Relaxed structures from a DFT study of these cases:
- an O vacancy with added NH near the interface of amorphous HfO2 on amorphous In2O3
- an O vacancy near the interface of amorphous HfO2 on amorphous In2O3

They can include metastable forms and reference structures, such as a clean host or a free molecule. Learned potentials proposed many of the starting structures, and made any amorphous part.

A periodic cell (HHf40In52NO157, charge +4), relaxed in r2SCAN:
251
Lattice="11 0 0 0 11 0 0 0 26.2338" pbc="T T T"
O 10.938 9.53 0.038
Hf 5.365 5.547 0.12
Hf 7.757 8.267 0.242
O 9.547 7.246 0.328
O 5.872 9.547 0.267
O 10.983 4.622 0.413
O 1.123 0.896 0.549
In 9.856 0.254 0.639
O 3.809 6.602 0.658
O 7.736 0.919 0.771
In 1.74 5.787 0.758
O 2.746 3.767 0.981
O 2.839 9.743 1.143
In 5.729 0.438 1.387
In 0.784 2.944 1.361
In 4.4 8.415 1.536
O 3.805 1.372 1.591
O 8.708 9.447 1.726
O 9.949 2.007 1.874
O 5.608 4.733 1.922
O 6.591 7.569 1.886
In 7.973 2.844 1.969
In 10.685 8.426 1.96
O 1.461 7.375 2.204
In 2.151 0.231 2.438
In 4.216 3.224 2.637
O 6.104 2.141 2.675
O 1.06 4.821 2.863
O 8.389 4.683 2.973
O 0.2 10.29 3.097
In 6.719 5.925 3.211
O 5.582 10.256 3.225
O 1.374 2.02 3.281
In 7.405 9.147 3.336
In 10.232 5.405 3.623
O 4.261 7.691 3.551
In 2.421 6.577 3.842
O 10.048 7.517 3.849
In 10.337 1.452 3.895
O 8.288 1.956 4.067
O 3.516 4.69 4.167
In 6.311 1.013 4.533
O 2.606 10.669 4.529
O 4.179 2.188 4.596
In 1.659 3.653 4.611
O 7.255 7.494 4.588
O 10.5 3.467 4.82
In 4.194 9.303 4.919
In 0.77 9.624 5.038
O 7.78 10.39 4.954
O 6.397 5.001 5.135
In 8.259 3.583 5.372
O 2.251 8.135 5.41
O 9.168 5.453 5.648
O 1.246 5.633 5.552
O 10.648 0.467 5.703
In 4.804 3.811 5.773
In 9.102 7.48 5.809
O 5.052 0.028 6.098
In 3.135 1.023 6.106
O 6.638 2.492 6.186
In 6.049 6.804 6.189
O 1.732 2.641 6.518
O 10.401 8.931 6.549
In 8.933 10.543 6.619
O 4.731 8.303 6.728
In 10.729 4.747 6.89
In 2.447 6.742 7.011
O 4.355 5.568 7.056
O 7.568 7.827 7.305
O 9.575 2.966 7.415
In 0.227 1.496 7.518
O 4.208 2.561 7.486
O 1.844 10.957 7.604
In 5.899 1.312 7.757
O 7.385 10.754 8.025
O 1.488 4.984 8.121
O 10.051 6.404 8.116
In 5.858 9.248 8.25
O 10.069 10.986 8.468
In 2.675 3.404 8.561
In 0.296 9.193 8.615
O 7.298 4.977 8.688
O 1.655 7.64 8.69
In 5.307 5.403 8.949
O 4.595 10.914 8.968
In 8.255 6.875 9.12
In 8.444 3.278 9.192
O 5.907 7.353 9.33
O 1.288 2.077 9.426
In 2.568 0.282 9.601
O 6.623 2.117 9.576
In 0.507 5.994 9.652
O 9.476 8.644 9.762
O 3.845 4.455 9.938
O 10.095 4.38 9.995
In 8.563 10.692 9.965
O 6.596 9.781 10.431
O 1.346 9.87 10.475
O 9.204 1.782 10.68
In 5.531 0.643 10.783
H 5.505 3.393 10.954
In 0.111 2.91 11.055
O 3.571 1.223 11.241
In 5.896 7.939 11.332
N 5.832 4.257 11.427
O 7.868 6.916 11.388
O 3.814 7.25 11.387
O 1.563 4.559 11.493
O 0.513 7.047 11.451
O 7.054 4.158 11.66
In 9.681 8.178 11.844
In 2.066 8.475 11.843
In 3.521 5.284 11.918
O 8.949 10.199 12.063
O 6.651 0.937 12.459
In 8.167 2.346 12.451
O 0.8 1.719 12.713
O 9.767 4.013 12.8
In 2.958 2.192 13.001
O 4.502 3.678 12.972
In 0.324 5.472 13.01
In 8.18 5.516 13.131
O 5.877 8.719 13.215
O 0.252 9.038 13.267
In 10.504 10.958 13.286
O 9.672 6.889 13.523
O 3.156 9.034 13.502
In 7.282 10.197 13.475
O 9.309 1.569 14.014
O 7.208 3.438 14.111
O 4.051 6.012 14.132
O 1.536 3.921 14.183
O 6.785 5.977 14.545
O 3.659 1.026 14.554
Hf 0.122 2.601 14.713
Hf 4.532 8.084 14.747
O 0.885 6.456 14.761
O 8.842 9.343 14.774
In 2.289 10.402 14.806
Hf 5.412 4.326 14.854
O 0.544 0.516 15.084
O 6.968 0.405 15.205
Hf 10.534 8.058 15.187
O 9.681 3.681 15.649
Hf 2.483 5.508 15.567
Hf 7.979 2.246 15.678
O 3.616 3.817 15.839
O 6.205 8.401 15.797
O 1.285 8.832 15.754
O 3.94 9.762 16.017
Hf 4.952 0.627 16.203
O 5.947 2.646 16.247
O 9.288 6.557 16.267
O 3.4 7.181 16.32
Hf 7.211 6.867 16.468
O 9.208 0.906 16.601
O 0.911 2.399 16.592
Hf 8.165 10.139 16.595
O 5.738 5.37 16.675
O 10.16 9.501 17.007
Hf 9.42 4.772 17.338
O 1.802 5.031 17.373
Hf 0.135 0.687 17.461
O 8.072 3.253 17.516
Hf 2.327 8.494 17.462
O 6.268 10.71 17.478
O 3.704 1.179 17.613
Hf 2.594 3.08 17.676
O 7.887 8.383 17.739
O 1.637 10.388 17.888
Hf 6.276 4.027 18.033
O 0.702 7.47 18.137
O 7.676 5.65 18.247
O 4.421 3.48 18.52
O 10.655 4.451 18.789
O 8.489 10.392 18.826
O 1.54 1.652 18.936
Hf 9.992 8.61 18.884
O 10.137 1.521 19.054
O 3.25 9.017 19.243
Hf 6.582 9.667 19.153
Hf 2.98 0.128 19.419
Hf 1.248 5.814 19.415
O 5.873 7.823 19.425
O 2.16 3.87 19.631
O 3.181 6.278 19.572
O 9.069 7.196 19.92
O 5.011 10.742 19.906
O 6.152 4.488 20.087
Hf 0.273 2.91 20.152
Hf 7.164 6.41 20.288
O 10.545 9.904 20.271
Hf 8.956 0.604 20.445
Hf 4.122 3.651 20.513
O 7.23 1.794 20.584
Hf 4.067 7.63 20.592
O 0.523 7.428 20.659
O 3.692 1.694 20.787
O 7.217 10.221 21.065
O 0.338 4.91 21.184
O 1.976 10.714 21.212
O 9.607 2.483 21.335
O 8.475 5.123 21.306
Hf 5.666 0.768 21.562
O 5.52 6.652 21.629
Hf 7.501 3.471 21.836
Hf 0.889 9.082 21.785
O 3.238 4.725 21.941
Hf 9.919 6.533 21.876
O 1.114 2.443 21.988
O 7.845 7.583 22.014
O 5.409 2.855 22.139
O 2.8 7.993 22.11
O 9.352 0.114 22.374
O 10.045 8.523 22.671
O 4.288 10.891 22.719
Hf 2.513 1.048 22.824
Hf 8.078 9.556 22.899
Hf 1.348 4.435 23.032
O 6.536 4.758 23.233
Hf 10.268 1.755 23.293
O 0.573 6.414 23.28
O 6.804 0.304 23.487
O 8.255 2.735 23.496
Hf 6.659 6.757 23.497
Hf 4.484 4.383 23.557
O 6.235 8.789 23.708
O 0.851 0.551 23.808
O 3.005 2.825 23.786
O 9.082 6.31 23.936
O 1.199 8.993 23.869
O 10.785 3.632 24.008
Hf 2.676 7.3 24.101
O 4.716 6.361 24.214
O 2.574 5.236 24.439
Hf 5.075 10.295 24.545
Hf 10.499 7.881 24.738
O 8.645 9.075 24.829
O 3.181 0.436 24.851
O 3.572 8.916 24.946
O 9.386 1.086 25.02
Hf 7.464 1.762 25.091
In 9.424 4.723 25.298
O 4.973 3.831 25.451
O 5.516 1.136 25.56
O 6.914 6.605 25.612
Hf 1.833 10.108 25.576
O 1.3 7.34 25.65
In 3.532 2.255 25.859
O 7.904 3.549 26.135

A periodic cell (HHf40In52NO157, charge +2), relaxed in r2SCAN:
251
Lattice="11 0 0 0 11 0 0 0 26.2338" pbc="T T T"
O 10.926 9.528 0.045
Hf 5.358 5.544 0.14
Hf 7.755 8.251 0.245
O 9.537 7.22 0.294
O 5.864 9.538 0.253
O 10.989 4.619 0.442
In 9.842 0.26 0.623
O 1.116 0.889 0.561
O 3.799 6.614 0.64
O 7.739 0.922 0.758
In 1.734 5.804 0.793
O 2.747 3.769 0.994
O 2.834 9.742 1.136
In 5.738 0.429 1.386
In 0.798 2.939 1.388
In 4.398 8.419 1.545
O 3.805 1.366 1.599
O 8.71 9.444 1.71
O 9.949 2.002 1.872
O 5.571 4.749 1.949
O 6.596 7.553 1.891
In 7.978 2.87 1.986
In 10.69 8.45 1.985
O 1.455 7.389 2.238
In 2.158 0.219 2.456
O 6.116 2.135 2.643
In 4.216 3.209 2.671
O 8.379 4.771 2.817
O 1.082 4.848 2.894
O 5.62 10.237 3.204
O 0.231 10.274 3.159
O 1.395 2.025 3.298
In 6.687 5.917 3.268
In 7.416 9.101 3.337
O 4.239 7.674 3.527
In 10.195 5.359 3.592
O 9.9 7.466 3.736
In 10.326 1.442 3.892
In 2.408 6.576 3.893
O 8.29 2.023 4.08
O 3.535 4.658 4.217
In 6.355 1.004 4.516
O 2.693 10.649 4.505
O 4.278 2.154 4.604
In 1.636 3.674 4.66
O 7.14 7.491 4.653
O 10.484 3.465 4.753
O 7.887 10.394 4.89
In 4.26 9.225 4.963
In 0.877 9.704 5.146
O 6.485 4.925 5.169
O 2.306 8.139 5.465
In 8.348 3.54 5.556
O 1.309 5.653 5.612
O 10.654 0.494 5.711
O 9.241 5.479 5.687
In 9.073 7.517 5.704
In 4.857 3.772 5.819
In 3.197 1.005 6.091
O 5.109 10.944 6.062
O 6.686 2.418 6.214
In 6.173 6.629 6.417
O 1.773 2.625 6.511
O 10.428 8.897 6.503
In 8.963 10.506 6.621
O 4.758 8.159 6.768
In 10.775 4.887 7.015
In 2.653 6.743 7.083
O 4.487 5.43 7.204
O 7.667 7.849 7.311
O 9.632 3.035 7.417
In 0.25 1.505 7.527
O 4.239 2.458 7.487
O 1.874 10.936 7.495
In 5.946 1.22 7.743
O 7.407 10.663 8.009
O 1.597 4.997 8.134
O 10.213 6.541 8.264
In 5.877 9.162 8.294
O 7.456 5.004 8.355
O 10.108 10.953 8.435
In 2.735 3.372 8.559
In 0.236 9.03 8.619
O 1.79 7.651 8.734
O 4.601 10.847 8.92
In 8.321 6.886 9.134
In 5.54 5.146 9.191
In 8.474 3.351 9.269
O 5.979 7.249 9.311
O 1.33 2.037 9.413
In 2.559 0.202 9.52
O 6.732 2.008 9.528
In 0.701 5.953 9.753
O 9.46 8.703 9.785
O 10.243 4.359 9.913
O 3.835 4.353 9.991
In 8.57 10.731 9.95
O 6.58 9.746 10.431
O 1.321 9.839 10.441
In 5.529 0.627 10.736
O 9.27 1.76 10.685
In 0.146 2.909 11.076
O 3.552 1.06 11.214
N 6.205 4.657 11.23
O 7.624 4.228 11.294
In 5.915 7.852 11.323
H 5.708 3.787 11.412
O 7.931 6.991 11.36
O 3.823 7.21 11.409
O 1.565 4.633 11.497
O 0.518 7.107 11.48
In 2.112 8.475 11.794
In 3.588 5.213 11.921
In 9.679 8.207 11.868
O 8.911 10.217 12.065
O 6.606 0.946 12.434
In 8.089 2.398 12.371
O 0.847 1.711 12.723
In 2.991 2.074 12.942
O 9.942 3.919 12.865
In 0.328 5.517 13.034
In 8.136 5.462 13.005
O 4.314 3.628 13.092
O 5.831 8.698 13.197
In 10.453 0.003 13.277
O 0.189 9.08 13.307
In 7.225 10.198 13.434
O 9.632 6.845 13.517
O 3.102 9.04 13.506
O 9.236 1.592 13.966
O 7.154 3.442 14.049
O 4.05 6.034 14.174
O 1.46 4.023 14.261
O 6.825 5.955 14.524
O 3.625 0.979 14.562
Hf 0.062 2.674 14.647
Hf 4.484 8.089 14.742
Hf 5.358 4.328 14.784
O 0.882 6.54 14.77
O 8.747 9.306 14.771
In 2.216 10.402 14.801
O 0.491 0.562 15.085
O 6.907 0.401 15.183
Hf 10.488 8.068 15.171
Hf 7.924 2.259 15.626
O 9.607 3.691 15.639
Hf 2.447 5.521 15.572
O 6.149 8.392 15.801
O 1.222 8.868 15.78
O 3.569 3.837 15.896
O 3.873 9.763 16.038
Hf 4.901 0.628 16.193
O 5.896 2.653 16.209
O 9.284 6.566 16.293
O 3.352 7.206 16.335
Hf 7.186 6.857 16.409
O 9.144 0.915 16.578
O 0.846 2.452 16.586
O 5.701 5.388 16.638
Hf 8.109 10.145 16.566
O 10.103 9.52 16.981
Hf 9.377 4.77 17.331
Hf 0.089 0.726 17.415
O 1.746 5.067 17.387
O 8.009 3.258 17.492
Hf 2.289 8.526 17.456
O 6.22 10.708 17.468
O 3.661 1.189 17.611
Hf 2.549 3.111 17.65
O 7.847 8.39 17.731
O 1.579 10.418 17.896
Hf 6.218 4.043 17.987
O 7.631 5.658 18.226
O 0.665 7.506 18.165
O 4.383 3.476 18.524
O 10.607 4.459 18.8
Hf 9.927 8.627 18.843
O 8.446 10.405 18.818
O 1.501 1.674 18.932
O 10.097 1.531 19.039
Hf 6.545 9.677 19.14
O 3.206 9.035 19.253
Hf 2.934 0.152 19.405
Hf 1.21 5.83 19.412
O 5.839 7.836 19.431
O 2.123 3.889 19.632
O 3.15 6.283 19.589
O 9.058 7.185 19.904
O 4.976 10.759 19.898
Hf 0.242 2.92 20.138
O 6.122 4.495 20.067
Hf 7.14 6.41 20.258
O 10.495 9.889 20.265
Hf 8.932 0.604 20.434
Hf 4.087 3.662 20.505
O 7.204 1.793 20.585
Hf 4.038 7.641 20.591
O 0.518 7.415 20.699
O 3.653 1.705 20.791
O 7.183 10.225 21.061
O 0.301 4.914 21.194
O 1.934 10.73 21.213
O 9.582 2.487 21.326
O 8.438 5.13 21.301
Hf 5.635 0.773 21.552
O 5.498 6.65 21.619
Hf 7.467 3.475 21.825
Hf 0.858 9.089 21.779
O 3.206 4.727 21.947
Hf 9.891 6.537 21.871
O 1.083 2.457 21.994
O 7.824 7.592 21.999
O 5.38 2.861 22.13
O 2.785 8.005 22.12
O 9.331 0.119 22.368
O 10.023 8.528 22.672
O 4.262 10.898 22.718
Hf 2.486 1.057 22.824
Hf 8.053 9.56 22.892
Hf 1.316 4.443 23.036
O 6.507 4.756 23.232
Hf 10.243 1.771 23.282
O 0.541 6.415 23.301
O 6.781 0.301 23.487
O 8.223 2.723 23.475
Hf 6.639 6.756 23.482
Hf 4.455 4.39 23.56
O 6.212 8.789 23.694
O 0.827 0.566 23.81
O 2.986 2.826 23.796
O 9.051 6.311 23.924
O 1.179 9 23.869
O 10.752 3.645 24.02
Hf 2.661 7.303 24.105
O 4.694 6.368 24.202
O 2.554 5.239 24.438
Hf 5.063 10.298 24.541
Hf 10.485 7.884 24.732
O 8.625 9.076 24.826
O 3.165 0.441 24.855
O 3.558 8.923 24.938
O 9.371 1.094 25.008
Hf 7.451 1.776 25.092
In 9.42 4.767 25.34
O 4.96 3.839 25.455
O 5.506 1.139 25.562
O 6.89 6.605 25.603
Hf 1.824 10.108 25.582
O 1.29 7.347 25.66
In 3.528 2.255 25.872
O 7.9 3.556 26.127

A periodic cell (HHf40In52NO157, charge +4, net moment 2 μB), relaxed in HSE06:
251
Lattice="11 0 0 0 11 0 0 0 26.2338" pbc="T T T"
O 10.851 9.498 0.007
Hf 7.706 8.129 0.211
Hf 5.554 5.491 0.289
O 9.504 7.175 0.287
O 5.772 9.466 0.287
O 10.952 4.546 0.405
In 1.775 5.652 0.494
O 3.852 6.429 0.509
In 9.796 0.229 0.63
O 1.015 0.837 0.574
O 7.696 0.874 0.744
O 2.675 3.657 0.983
O 2.714 9.673 1.111
In 4.221 8.286 1.323
In 5.684 0.343 1.382
In 0.722 2.881 1.389
O 3.746 1.272 1.596
O 6.481 7.142 1.589
O 8.62 9.348 1.673
O 9.872 1.968 1.919
In 10.715 8.304 1.855
In 7.896 2.825 1.993
O 1.463 7.159 2.037
O 5.554 4.595 2.066
In 2.076 0.142 2.437
O 6.073 2.013 2.641
In 4.179 3.069 2.656
O 0.93 4.688 2.918
O 8.182 4.647 3.149
O 0.198 10.118 3.06
O 1.299 1.916 3.299
O 4.243 7.493 3.336
In 7.43 9.227 3.308
O 5.577 10.202 3.272
In 6.367 5.991 3.382
In 10.108 5.34 3.562
In 2.355 6.399 3.71
O 10.014 7.426 3.71
In 10.254 1.463 3.949
O 8.222 1.96 4.08
O 3.469 4.488 4.132
O 7.104 7.59 4.437
In 6.307 0.956 4.549
O 2.645 10.531 4.52
In 1.569 3.563 4.609
O 4.314 1.987 4.657
In 4.195 9.032 4.789
O 10.39 3.435 4.911
In 0.752 9.524 4.988
O 7.818 10.408 4.967
In 8.116 3.699 5.245
O 2.228 8.001 5.212
O 6.289 5.024 5.331
In 8.885 7.535 5.546
O 1.302 5.548 5.55
O 10.682 0.457 5.705
O 9.162 5.513 5.681
In 4.727 3.68 5.804
In 3.168 0.861 6.102
O 6.654 2.433 6.204
O 5.066 10.715 6.217
O 1.849 2.549 6.407
O 10.284 8.875 6.435
O 4.598 7.896 6.632
In 8.97 10.565 6.63
In 10.768 4.808 6.816
In 2.573 6.697 6.898
In 5.991 6.296 7.022
O 7.526 7.796 7.145
O 4.125 5.186 7.214
In 0.33 1.589 7.499
O 4.196 2.334 7.547
O 1.843 10.902 7.605
O 9.868 3.127 7.721
In 5.984 1.288 7.804
In 5.717 9.309 7.797
O 7.414 10.722 8.075
O 1.472 4.982 8.177
O 1.389 7.642 8.311
O 10.108 0.093 8.42
In 2.958 3.664 8.532
O 9.779 5.957 8.489
In 0.369 9.373 8.505
O 7.171 5.125 8.564
O 4.677 10.819 9.045
In 8.186 7.196 9.064
O 6.068 7.792 9.219
O 1.543 2.163 9.33
In 9.004 4.03 9.385
In 2.677 0.338 9.541
In 0.563 6.173 9.579
O 6.469 2.129 9.657
O 9.582 8.748 9.709
O 3.506 7.185 9.896
In 6.05 4.121 9.958
In 8.663 10.912 9.975
O 4.11 4.443 10.157
O 1.443 9.889 10.343
O 9.358 1.974 10.617
O 10.586 4.582 10.62
In 5.426 0.748 10.86
O 6.81 10.209 10.929
In 0.424 2.734 11.008
N 3.786 7.296 11.069
In 6.082 8.246 11.183
O 3.495 1.165 11.344
O 7.639 4.294 11.293
O 7.907 7.135 11.293
O 0.707 7.058 11.446
O 1.901 4.202 11.837
In 9.739 8.273 11.785
In 1.91 8.708 11.939
O 9.079 10.33 12.027
In 3.668 5.201 12.076
In 8.38 2.625 12.388
O 6.626 1.275 12.539
O 0.789 1.691 12.796
In 0.369 5.42 12.877
In 2.894 2.346 13.046
In 8.157 5.598 12.957
O 4.59 3.606 13.065
O 5.833 8.772 13.114
H 6.197 1.815 13.22
O 9.848 4.042 13.175
O 0.246 9.089 13.224
In 7.288 10.26 13.306
O 9.676 6.928 13.386
O 3.171 9.124 13.448
In 10.379 10.934 13.535
O 9.235 1.601 14.016
O 3.996 6.103 14.003
O 7.166 3.319 14.14
O 1.513 3.952 14.34
O 6.786 5.908 14.442
O 3.656 1.073 14.536
O 8.879 9.426 14.622
Hf 0.049 2.688 14.695
O 0.874 6.467 14.662
Hf 4.518 8.144 14.705
Hf 5.456 4.269 14.824
In 2.287 10.488 14.799
O 6.916 0.35 15.107
Hf 10.518 7.992 15.14
O 0.537 0.578 15.166
Hf 2.457 5.519 15.538
O 6.255 8.395 15.64
Hf 7.952 2.194 15.705
O 1.256 8.881 15.667
O 9.591 3.585 15.771
O 3.626 3.877 15.866
O 3.924 9.775 15.979
Hf 4.928 0.65 16.193
O 9.224 6.483 16.202
O 3.391 7.221 16.245
O 5.909 2.609 16.255
Hf 7.183 6.832 16.404
Hf 8.116 10.046 16.509
O 9.177 0.799 16.586
O 0.864 2.483 16.619
O 5.743 5.362 16.629
O 10.023 9.224 16.891
Hf 0.121 0.793 17.449
Hf 9.338 4.74 17.37
O 1.787 5.072 17.35
Hf 2.282 8.534 17.381
O 6.274 10.737 17.434
O 3.632 1.166 17.576
O 7.991 3.208 17.577
Hf 2.571 3.126 17.653
O 7.724 8.357 17.687
O 1.506 10.392 17.885
Hf 6.22 4.023 18.026
O 0.708 7.47 18.069
O 7.622 5.646 18.23
O 4.393 3.435 18.54
O 10.632 4.47 18.774
O 8.512 10.325 18.79
O 1.51 1.682 18.93
Hf 9.998 8.603 18.877
O 10.087 1.564 19.042
O 3.216 9.062 19.142
Hf 6.571 9.678 19.108
Hf 2.935 0.153 19.395
Hf 1.225 5.831 19.362
O 5.829 7.863 19.395
O 3.143 6.311 19.537
O 2.134 3.9 19.612
O 9.003 7.234 19.886
O 4.98 10.741 19.886
Hf 0.238 2.934 20.144
O 6.108 4.486 20.071
Hf 7.117 6.42 20.247
O 10.523 9.936 20.258
Hf 8.939 0.587 20.429
Hf 4.092 3.657 20.525
Hf 4.017 7.693 20.508
O 7.211 1.795 20.606
O 0.437 7.462 20.557
O 3.666 1.693 20.772
O 7.2 10.232 21.03
O 0.291 4.913 21.155
O 1.942 10.732 21.195
O 9.595 2.459 21.343
O 8.431 5.123 21.255
Hf 5.636 0.771 21.536
O 5.445 6.667 21.506
Hf 0.841 9.094 21.741
Hf 7.445 3.49 21.838
Hf 9.887 6.524 21.834
O 1.103 2.464 21.972
O 3.194 4.71 21.962
O 7.785 7.556 22.013
O 2.748 8.071 22.019
O 5.37 2.848 22.129
O 9.31 0.106 22.369
O 9.994 8.505 22.625
O 4.252 10.93 22.723
Hf 2.477 1.066 22.809
Hf 8.032 9.546 22.88
Hf 1.317 4.437 22.994
O 0.68 6.472 23.127
O 6.441 4.793 23.168
Hf 10.225 1.759 23.287
Hf 6.43 6.816 23.384
O 6.771 0.319 23.5
O 8.209 2.779 23.518
Hf 4.427 4.387 23.605
O 6.136 8.844 23.622
O 0.816 0.578 23.802
O 2.994 2.816 23.8
O 1.128 9.026 23.822
O 9.274 6.241 23.904
O 10.768 3.626 23.984
O 4.528 6.423 23.977
Hf 2.587 7.305 23.994
O 2.474 5.215 24.489
Hf 4.999 10.301 24.529
Hf 10.448 7.862 24.679
O 8.558 8.986 24.785
O 3.126 0.439 24.863
O 3.485 8.916 24.919
O 9.344 1.099 25.019
Hf 7.42 1.746 25.087
In 9.403 4.677 25.283
O 6.883 6.554 25.39
O 4.97 3.869 25.493
Hf 1.743 10.117 25.533
O 5.472 1.112 25.581
O 1.236 7.328 25.578
In 3.538 2.244 25.863
O 7.843 3.576 26.182

A periodic cell (HHf40In52NO157, charge +4, net moment 2 μB), relaxed in HSE06:
251
Lattice="11 0 0 0 11 0 0 0 26.2338" pbc="T T T"
O 10.867 9.505 0.023
Hf 5.457 5.569 0.242
Hf 7.698 8.154 0.226
O 9.497 7.199 0.316
O 5.788 9.505 0.272
O 10.912 4.56 0.452
O 3.766 6.505 0.536
In 9.796 0.228 0.631
O 1.03 0.849 0.56
In 1.72 5.688 0.644
O 7.704 0.872 0.742
O 2.664 3.685 0.974
O 2.743 9.714 1.123
In 5.688 0.383 1.37
In 0.728 2.871 1.35
In 4.252 8.333 1.385
O 3.753 1.313 1.587
O 6.391 7.237 1.597
O 8.623 9.364 1.687
O 9.881 1.973 1.897
In 10.694 8.357 1.89
In 7.912 2.848 1.974
O 5.517 4.664 2.021
O 1.456 7.267 2.103
In 2.092 0.175 2.444
O 6.079 2.066 2.62
In 4.183 3.117 2.641
O 0.983 4.785 2.899
O 8.173 4.678 3.12
O 0.183 10.185 3.078
O 5.57 10.239 3.24
O 1.313 1.965 3.272
In 7.406 9.249 3.308
In 6.359 6.011 3.364
O 4.222 7.538 3.393
In 10.11 5.349 3.52
O 10.007 7.434 3.712
In 2.342 6.471 3.772
In 10.267 1.478 3.923
O 8.233 1.988 4.06
O 3.483 4.522 4.137
O 7.107 7.602 4.423
In 6.31 0.992 4.523
O 2.643 10.572 4.503
O 4.322 2.016 4.636
In 1.579 3.607 4.59
O 10.412 3.481 4.822
In 4.184 9.075 4.832
O 7.813 10.441 4.949
In 0.755 9.588 5.012
In 8.133 3.72 5.233
O 6.296 5.055 5.328
O 2.212 8.066 5.289
In 8.89 7.542 5.531
O 1.336 5.586 5.572
O 10.676 0.483 5.689
O 9.17 5.521 5.668
In 4.734 3.714 5.79
In 3.173 0.898 6.085
O 6.661 2.46 6.18
O 5.055 10.715 6.181
O 1.839 2.582 6.396
O 10.289 8.889 6.446
In 8.963 10.583 6.617
O 4.592 7.914 6.657
In 10.783 4.865 6.817
In 5.989 6.324 7.026
In 2.575 6.741 6.964
O 7.542 7.798 7.126
O 4.137 5.205 7.241
In 0.328 1.598 7.485
O 4.2 2.343 7.506
O 9.845 3.134 7.614
O 1.841 10.918 7.568
In 5.995 1.315 7.776
In 5.721 9.33 7.801
O 7.398 10.742 8.039
O 1.467 4.985 8.181
O 10.104 0.106 8.388
In 2.95 3.659 8.496
O 9.83 5.999 8.464
O 1.451 7.64 8.455
In 0.331 9.338 8.506
O 7.176 5.106 8.577
In 8.225 7.203 9.033
O 4.663 10.847 8.999
O 6.066 7.762 9.175
O 1.532 2.189 9.334
In 8.935 3.995 9.266
In 2.657 0.349 9.503
O 6.483 2.159 9.626
In 0.605 6.077 9.69
O 9.517 8.814 9.705
In 6.013 4.145 9.977
In 8.686 10.911 9.975
O 4.059 4.299 10.19
O 1.314 10.021 10.328
O 9.34 1.94 10.608
O 10.392 4.541 10.566
O 3.333 7.641 10.595
In 5.462 0.738 10.802
O 6.826 10.199 10.837
In 0.398 2.811 10.999
In 6.15 8.242 11.145
O 3.525 1.067 11.328
N 4.179 7.053 11.261
O 7.926 7.108 11.274
O 7.532 4.275 11.372
O 0.514 7.194 11.435
O 1.69 4.7 11.537
In 9.673 8.293 11.808
In 1.781 8.816 11.885
In 3.586 5.068 12.121
O 9.018 10.32 12.1
In 8.377 2.615 12.368
O 6.622 1.237 12.53
O 0.893 1.803 12.748
In 0.307 5.536 12.921
In 8.125 5.582 12.95
In 2.972 2.115 13.066
O 4.525 3.495 13.088
O 5.778 8.817 13.058
H 6.208 1.801 13.204
O 9.867 4.045 13.167
O 0.215 9.095 13.297
In 7.229 10.246 13.345
O 9.614 6.935 13.436
O 3.096 9.026 13.409
In 10.251 10.852 13.707
O 9.277 1.633 14.009
O 4.002 6.004 14.044
O 7.147 3.252 14.154
O 1.57 3.999 14.197
O 6.759 5.84 14.444
O 3.708 0.923 14.551
Hf 0.096 2.729 14.631
Hf 4.483 8.076 14.653
O 8.854 9.402 14.682
Hf 5.441 4.213 14.841
O 0.825 6.434 14.763
In 2.264 10.39 14.79
O 6.944 0.327 15.144
O 0.59 0.607 15.119
Hf 10.48 7.948 15.209
Hf 2.457 5.476 15.542
O 6.215 8.322 15.539
Hf 7.98 2.172 15.712
O 1.209 8.873 15.731
O 9.63 3.567 15.777
O 3.608 3.81 15.878
O 3.896 9.704 16.007
Hf 4.939 0.598 16.231
O 9.177 6.447 16.213
O 3.374 7.186 16.226
O 5.916 2.563 16.28
Hf 7.138 6.8 16.401
O 9.231 0.754 16.577
O 0.923 2.506 16.571
O 5.728 5.303 16.643
Hf 8.12 10.017 16.572
O 9.955 9.068 16.952
Hf 0.167 0.84 17.444
Hf 9.341 4.724 17.375
O 1.831 5.052 17.379
Hf 2.333 8.532 17.386
O 6.289 10.736 17.472
O 3.626 1.116 17.59
O 8.013 3.179 17.576
Hf 2.6 3.112 17.667
O 7.529 8.344 17.66
O 1.452 10.36 17.94
Hf 6.24 3.984 18.047
O 0.775 7.445 18.098
O 7.615 5.617 18.247
O 4.419 3.388 18.56
O 10.653 4.462 18.77
O 8.539 10.259 18.807
O 1.522 1.684 18.926
O 10.102 1.554 19.035
Hf 10.132 8.59 18.968
Hf 6.575 9.647 19.136
O 3.223 9.038 19.176
Hf 2.941 0.131 19.424
Hf 1.262 5.813 19.373
O 5.82 7.852 19.485
O 2.155 3.884 19.632
O 3.179 6.281 19.586
O 9.018 7.249 19.87
O 4.984 10.731 19.9
O 6.12 4.476 20.089
Hf 0.249 2.933 20.151
Hf 7.128 6.411 20.264
O 10.549 9.961 20.34
Hf 8.958 0.567 20.431
Hf 4.107 3.644 20.542
O 7.226 1.784 20.601
O 0.449 7.491 20.57
Hf 4.026 7.667 20.576
O 3.664 1.68 20.794
O 7.214 10.225 21.04
O 0.308 4.922 21.155
O 1.97 10.709 21.222
O 9.61 2.451 21.337
O 8.45 5.122 21.265
Hf 5.653 0.759 21.547
O 5.457 6.631 21.573
Hf 7.464 3.477 21.836
Hf 0.869 9.093 21.812
Hf 9.898 6.53 21.855
O 1.111 2.462 21.98
O 3.216 4.708 21.97
O 7.808 7.553 22.012
O 5.388 2.835 22.134
O 2.757 8.038 22.09
O 9.301 0.115 22.383
O 10.006 8.509 22.659
O 4.268 10.916 22.727
Hf 2.505 1.067 22.815
Hf 8.039 9.548 22.894
Hf 1.332 4.442 23.003
O 6.475 4.769 23.19
O 0.66 6.461 23.152
Hf 10.244 1.753 23.285
Hf 6.5 6.787 23.42
O 6.78 0.3 23.499
O 8.234 2.758 23.507
Hf 4.447 4.387 23.61
O 6.153 8.818 23.638
O 0.833 0.55 23.783
O 3.013 2.815 23.803
O 9.235 6.248 23.913
O 1.138 8.997 23.882
O 10.786 3.622 24
O 4.604 6.397 24.111
Hf 2.606 7.284 24.077
O 2.507 5.21 24.466
Hf 5.016 10.292 24.54
Hf 10.446 7.857 24.717
O 8.56 8.995 24.805
O 3.143 0.447 24.862
O 3.495 8.921 24.945
O 9.366 1.086 25.015
Hf 7.441 1.74 25.084
In 9.406 4.672 25.278
O 6.92 6.542 25.439
O 4.967 3.882 25.508
O 5.485 1.13 25.563
O 1.212 7.269 25.611
Hf 1.762 10.139 25.551
In 3.55 2.261 25.861
O 7.88 3.538 26.16
